Relaxed crystal structures

CuIn2Si2N5 (R-3m), relaxed in r2SCAN:
{"group": "R-3m", "cell": {"a": 3.127, "c": 40.833}, "sites": [["Cu", "3a", 0, 0, 0], ["In", "6c", 0, 0, 0.1329], ["Si", "6c", 0, 0, 0.2708], ["N", "3b", 0, 0, 0.5], ["N", "6c", 0, 0, 0.0465], ["N", "6c", 0, 0, 0.2311]]}

CuIn2Si2N5 (Cmc21), relaxed in r2SCAN:
{"group": "Cmc2_1", "cell": {"a": 15.473, "b": 6.045, "c": 5.301}, "sites": [["Cu", "4a", 0, 0.4849, 0], ["Si", "8b", 0.0991, 0.8552, -0.184], ["In", "8b", 0.1885, 0.326, -0.1807], ["N", "4a", 0, 0.278, 0.2626], ["N", "8b", 0.1127, 0.9139, 0.1312], ["N", "8b", 0.1842, 0.3254, 0.2289]]}

LiIn2Si2N5 (Cmc21), relaxed in r2SCAN:
{"group": "Cmc2_1", "cell": {"a": 15.751, "b": 5.812, "c": 5.191}, "sites": [["Li", "4a", 0, 0.3363, 0], ["Si", "8b", 0.0905, 0.8462, 0.0156], ["In", "8b", 0.1913, 0.3237, 0.0168], ["N", "4a", 0, 0.2971, 0.4309], ["N", "8b", 0.1003, 0.8927, 0.3494], ["N", "8b", 0.183, 0.3157, 0.4316]]}

CuIn2Si2N5 (Pbcn), relaxed in r2SCAN:
{"group": "Pbcn", "cell": {"a": 15.431, "b": 6.06, "c": 5.3}, "sites": [["Cu", "4b", 0, 0.5, 0], ["Si", "8d", 0.0988, 0.8558, 0.8026], ["In", "8d", 0.1882, 0.3267, 0.8062], ["N", "4c", 0, 0.2787, 0.25], ["N", "8d", 0.1121, 0.9136, 0.1183], ["N", "8d", 0.1843, 0.3248, 0.2164]]}

CuIn2Si2N5 (C2), relaxed in r2SCAN:
{"group": "C2", "cell": {"a": 19.4, "b": 4.898, "c": 5.355, "beta": 90.28}, "sites": [["N", "2a", 0, 0.7441, 0], ["N", "2b", 0, 0.23, 0.5], ["In", "4c", 0.0667, 0.9856, 0.2509], ["In", "4c", 0.0615, 0.4858, 0.7524], ["N", "4c", 0.1272, 0.2368, 0.9897], ["N", "4c", 0.1265, 0.7342, 0.515], ["Cu", "4c", 0.1308, 0.4804, 0.2582], ["Si", "4c", 0.2129, 0.2714, 0.9097], ["Si", "4c", 0.2123, 0.7788, 0.5916], ["N", "4c", 0.2324, 0.6189, 0.8731], ["N", "4c", 0.2323, 0.1232, 0.6238]]}

CuSi2N3 (Cmc21), relaxed in r2SCAN:
{"group": "Cmc2_1", "cell": {"a": 9.398, "b": 5.497, "c": 4.892}, "sites": [["Cu", "4a", 0, 0.4766, 0.18], ["Si", "8b", 0.1751, 0.8487, 1.0108], ["N", "8b", 0.2178, 0.875, 0.3565], ["N", "4a", 0, 0.2337, 0.4572]]}

CuIn2Si2N5 (P21), relaxed in r2SCAN:
{"group": "P2_1", "cell": {"a": 8.407, "b": 5.213, "c": 5.69, "beta": 109.91}, "sites": [["Cu", "2a", 0.8025, 0.08, 0.5809], ["Si", "2a", 0.0127, 0.0591, 0.1569], ["In", "2a", 0.1723, 0.0623, 0.734], ["Si", "2a", 0.404, 0.0636, 0.3664], ["In", "2a", 0.6185, 0.065, 0.9587], ["N", "2a", 0.7933, 0.4767, 0.6134], ["N", "2a", 0.0071, 0.3931, 0.1167], ["N", "2a", 0.1535, 0.4733, 0.7454], ["N", "2a", 0.4364, 0.3957, 0.4091], ["N", "2a", 0.6004, 0.4806, 0.9346]]}

CuIn2Si2N5 (C2), relaxed in r2SCAN:
{"group": "C2", "cell": {"a": 10.692, "b": 4.586, "c": 7.455, "beta": 139.91}, "sites": [["Cu", "2a", 0, 0.82, 0], ["Si", "4c", 0.391, -0.1826, 0.1936], ["In", "4c", 0.7901, -0.1906, 0.3856], ["N", "4c", 0.2071, 0.0581, 0.0614], ["N", "4c", 0.5664, 0.0185, 0.2799], ["N", "2b", 0, 0.1332, 0.5]]}

CuIn2Si2N5 (Pnma), relaxed in r2SCAN:
{"group": "Pmcn", "cell": {"a": 15.436, "b": 6.058, "c": 5.333}, "sites": [["Cu", "4c", 0.25, 0.2366, 0.9739], ["Si", "8d", 0.1501, 0.6041, 0.7836], ["In", "8d", 0.0634, 0.0767, 0.7853], ["N", "4c", 0.25, 0.0281, 0.2346], ["N", "8d", 0.1356, 0.6673, 0.0961], ["N", "8d", 0.0669, 0.0794, 0.1963]]}

CuIn2Si2N5 (Aea2), relaxed in r2SCAN:
{"group": "Aea2", "cell": {"a": 6.039, "b": 15.532, "c": 5.234}, "sites": [["Cu", "4a", 0, 0, 0.03], ["Si", "8b", 0.6065, 0.0933, 0.0083], ["In", "8b", 0.0889, 0.1898, 0.0122], ["N", "4a", 0, 0, 0.4066], ["N", "8b", 0.6416, 0.1048, 0.3408], ["N", "8b", 0.0604, 0.1843, 0.4242]]}

CuIn2Si2N5 (Pbcm), relaxed in r2SCAN:
{"group": "Pbcm", "cell": {"a": 6.187, "b": 5.322, "c": 15.494}, "sites": [["Cu", "4d", 0.4895, 0.2361, 0.25], ["Si", "8e", 0.8528, 0.0378, 0.1498], ["In", "8e", 0.3217, 0.0413, 0.0719], ["N", "4d", 0.2778, 0.4941, 0.25], ["N", "8e", 0.9239, 0.3483, 0.1356], ["N", "8e", 0.337, 0.451, 0.0716]]}

LiIn2Si2N5 (P21), relaxed in r2SCAN:
{"group": "P2_1", "cell": {"a": 8.479, "b": 5.133, "c": 5.7, "beta": 110.78}, "sites": [["Li", "2a", 0.7929, 0.08, 0.576], ["Si", "2a", 0.014, 0.0883, 0.1568], ["In", "2a", 0.1701, 0.083, 0.7309], ["Si", "2a", 0.4016, 0.0881, 0.3683], ["In", "2a", 0.6174, 0.0824, 0.9661], ["N", "2a", 0.7927, 0.499, 0.6128], ["N", "2a", 0.0093, 0.4278, 0.1213], ["N", "2a", 0.1483, 0.5032, 0.7397], ["N", "2a", 0.4353, 0.4249, 0.4046], ["N", "2a", 0.6014, 0.5043, 0.9327]]}

CuIn2Si2N5 (Cmc21), relaxed in r2SCAN+rVV10:
{"group": "Cmc2_1", "cell": {"a": 15.415, "b": 6.036, "c": 5.289}, "sites": [["Cu", "4a", 0, 0.4831, 0], ["Si", "8b", 0.099, 0.8553, -0.1797], ["In", "8b", 0.1883, 0.3266, -0.1763], ["N", "4a", 0, 0.2786, 0.2646], ["N", "8b", 0.1122, 0.9132, 0.136], ["N", "8b", 0.1844, 0.3251, 0.2336]]}

CuIn2Si2N5 (P21), relaxed in r2SCAN+rVV10:
{"group": "P2_1", "cell": {"a": 8.384, "b": 5.201, "c": 5.676, "beta": 109.91}, "sites": [["Cu", "2a", 0.8009, 0.08, 0.5818], ["Si", "2a", 0.0128, 0.0595, 0.1572], ["In", "2a", 0.1717, 0.0628, 0.7332], ["Si", "2a", 0.404, 0.0644, 0.3662], ["In", "2a", 0.6188, 0.0657, 0.9591], ["N", "2a", 0.7931, 0.4762, 0.6133], ["N", "2a", 0.0078, 0.3937, 0.1171], ["N", "2a", 0.1533, 0.4742, 0.7437], ["N", "2a", 0.4356, 0.3969, 0.4094], ["N", "2a", 0.6007, 0.4819, 0.9355]]}
